Relaxed crystal structures

Tl4SnSe4 (P21/c), relaxed in r2SCAN+rVV10:
{"group": "P2_1/c", "cell": {"a": 8.476, "b": 8.413, "c": 15.85, "beta": 102.65}, "sites": [["Tl", "4e", 0.0332, 0.0235, 0.1227], ["Tl", "4e", 0.2051, 0.1042, 0.6344], ["Tl", "4e", 0.3902, 0.6728, 0.6154], ["Tl", "4e", 0.3995, 0.7013, 0.3658], ["Sn", "4e", 0.2035, 0.1156, 0.3784], ["Se", "4e", 0.0672, 0.6885, 0.2195], ["Se", "4e", 0.1736, 0.6263, 0.97], ["Se", "4e", 0.297, 0.1401, 0.9693], ["Se", "4e", 0.4094, 0.056, 0.2876]]}
